Relaxed structures: Fm-3m NaBr(100) on P-3m1 MgAl2C2(0001)

3 cells of NaBr(100) on 5 of MgAl2C2(0001), with [001] along [1-100]; the film is strained by −1.0% and −4.8% in the plane and +1.3% along its normal. The learned potential PET-MAD placed the film on the substrate, for up to three pairs of terminations. DFT then relaxed up to 6 Å on each side of the interface, with the rest of the substrate held and the rest of the film rigid, and the same atoms of each slab alone.

The interface (40 Al, 21 Br, 40 C, 20 Mg and 21 Na atoms), relaxed in r2SCAN+rVV10:
142
Lattice="0 5.8304 0 -8.4155 -2.9152 0 0 0 56" pbc="T T F"
Al -6.733 -1.94 6.827
Al -5.05 0.975 6.827
Al -1.684 0.975 6.827
Al -3.367 3.89 6.827
Al -0.001 3.89 6.827
C -5.05 -0.969 7.258
C -6.733 1.946 7.258
C -3.367 1.946 7.258
C 0 1.946 7.258
C -1.683 4.861 7.258
Mg -8.415 -2.911 8.844
Mg -6.731 0.004 8.844
Mg -3.365 0.004 8.844
Mg -5.048 2.919 8.844
Mg -1.682 2.919 8.844
C -6.732 -1.942 10.4
C -5.049 0.973 10.4
C -1.682 0.973 10.4
C -3.365 3.888 10.4
C 0.001 3.888 10.4
Al -5.05 -0.971 10.861
Al -6.733 1.945 10.861
Al -3.367 1.944 10.861
Al -0.001 1.944 10.861
Al -1.684 4.86 10.861
Al -6.732 -1.944 12.592
Al -5.049 0.972 12.592
Al -1.683 0.972 12.592
Al -3.366 3.887 12.592
Al 0 3.887 12.592
C -5.049 -0.972 13.057
C -6.732 1.944 13.057
C -3.366 1.944 13.057
C 0 1.944 13.057
C -1.683 4.859 13.057
Mg -6.732 0 14.61
Mg -3.366 0 14.61
Mg 0 0 14.61
Mg -5.049 2.915 14.61
Mg -1.683 2.915 14.61
C -6.732 -1.944 16.164
C -5.049 0.972 16.164
C -1.683 0.972 16.164
C -3.366 3.887 16.164
C 0 3.887 16.164
Al -5.049 -0.972 16.628
Al -6.732 1.944 16.628
Al -3.366 1.944 16.628
Al 0 1.944 16.628
Al -1.683 4.859 16.628
Al -6.732 -1.944 18.353
Al -5.049 0.972 18.353
Al -1.683 0.972 18.353
Al -3.366 3.887 18.353
Al 0 3.887 18.353
C -5.049 -0.972 18.817
C -6.732 1.944 18.817
C -3.366 1.944 18.817
C 0 1.944 18.817
C -1.683 4.859 18.817
Mg -6.732 0 20.371
Mg -3.366 0 20.371
Mg 0 0 20.371
Mg -5.049 2.915 20.371
Mg -1.683 2.915 20.371
C -6.732 -1.944 21.924
C -5.049 0.972 21.924
C -1.683 0.972 21.924
C -3.366 3.887 21.924
C 0 3.887 21.924
Al -5.049 -0.972 22.389
Al -6.732 1.944 22.389
Al -3.366 1.944 22.389
Al 0 1.944 22.389
Al -1.683 4.859 22.389
Al -6.734 -1.935 24.122
Al -8.414 0.981 24.123
Al -5.054 0.969 24.115
Al -1.678 0.97 24.116
Al -3.366 3.879 24.113
C -5.049 -0.973 24.576
C -3.366 1.937 24.565
C -6.733 1.951 24.598
C 0.001 1.952 24.598
C -1.683 4.858 24.577
Mg -3.366 -0.011 26.089
Mg -5.059 2.906 26.122
Mg -1.672 2.907 26.124
Mg -8.406 -2.883 26.178
Mg -6.742 0.029 26.176
C -3.366 3.88 27.622
C -5.048 0.977 27.677
C -1.683 0.979 27.683
C -6.731 -1.919 27.833
C -0.001 3.913 27.841
Al -5.016 -0.961 28.102
Al -3.366 1.945 28.052
Al -1.717 4.87 28.107
Al -6.704 1.956 28.23
Al -0.024 1.957 28.236
Na -0.522 4.709 31.249
Na -6.159 -1.119 31.264
Br -6.155 1.817 31.299
Br -0.527 1.815 31.296
Br -3.34 -1.045 31.39
Na -3.34 1.857 31.432
Br -6.146 -1.059 34.3
Na -3.34 -1.042 34.305
Na -6.153 1.857 34.283
Br -3.341 1.871 34.346
Na -0.529 1.856 34.283
Br -0.534 4.771 34.296
Na -6.145 -1.052 37.288
Br -3.34 -1.052 37.288
Br -6.145 1.863 37.288
Na -3.34 1.863 37.288
Br -0.535 1.863 37.288
Na -0.535 4.778 37.288
Br -6.145 -1.052 40.271
Na -3.34 -1.052 40.271
Na -6.145 1.863 40.271
Br -3.34 1.863 40.271
Na -0.535 1.863 40.271
Br -0.535 4.778 40.271
Na -6.145 -1.052 43.254
Br -3.34 -1.052 43.254
Br -6.145 1.863 43.254
Na -3.34 1.863 43.254
Br -0.535 1.863 43.254
Na -0.535 4.778 43.254
Br -6.137 -1.053 46.218
Br -3.332 1.862 46.218
Br -0.527 4.777 46.218
Na -3.33 -1.048 46.257
Na -6.136 1.867 46.257
Na -0.525 1.867 46.257
Na -6.139 -1.052 49.143
Na -3.334 1.863 49.143
Na -0.529 4.779 49.143
Br -3.333 -1.054 49.294
Br -6.138 1.861 49.294
Br -0.528 1.861 49.294

The strained slab of Fm-3m NaBr(100) alone (21 Br and 21 Na atoms), relaxed in r2SCAN+rVV10:
42
Lattice="0 5.8304 0 -8.4155 -2.9152 0 0 0 32" pbc="T T F"
Br -3.334 -1.025 6.981
Br -6.138 1.889 6.98
Br -0.529 1.889 6.982
Na -6.141 -1.025 7.132
Na -3.335 1.893 7.14
Na -0.529 4.806 7.133
Na -3.337 -1.023 10.003
Na -6.144 1.89 9.999
Na -0.532 1.891 10.002
Br -0.533 4.805 10.05
Br -6.142 -1.025 10.05
Br -3.337 1.89 10.053
Na -6.146 -1.025 13.014
Br -3.341 -1.025 13.014
Br -6.146 1.891 13.014
Na -3.341 1.891 13.014
Br -0.536 1.891 13.014
Na -0.536 4.806 13.014
Br -6.146 -1.025 15.997
Na -3.341 -1.025 15.997
Na -6.146 1.891 15.997
Br -3.341 1.891 15.997
Na -0.536 1.891 15.997
Br -0.536 4.806 15.997
Na -6.146 -1.025 18.98
Br -3.341 -1.025 18.98
Br -6.146 1.891 18.98
Na -3.341 1.891 18.98
Br -0.536 1.891 18.98
Na -0.536 4.806 18.98
Br -6.138 -1.026 21.944
Br -3.333 1.89 21.944
Br -0.528 4.805 21.944
Na -3.331 -1.021 21.983
Na -6.137 1.895 21.983
Na -0.526 1.895 21.983
Na -6.14 -1.025 24.869
Na -3.335 1.891 24.869
Na -0.53 4.806 24.869
Br -3.334 -1.027 25.02
Br -6.139 1.888 25.02
Br -0.529 1.888 25.02
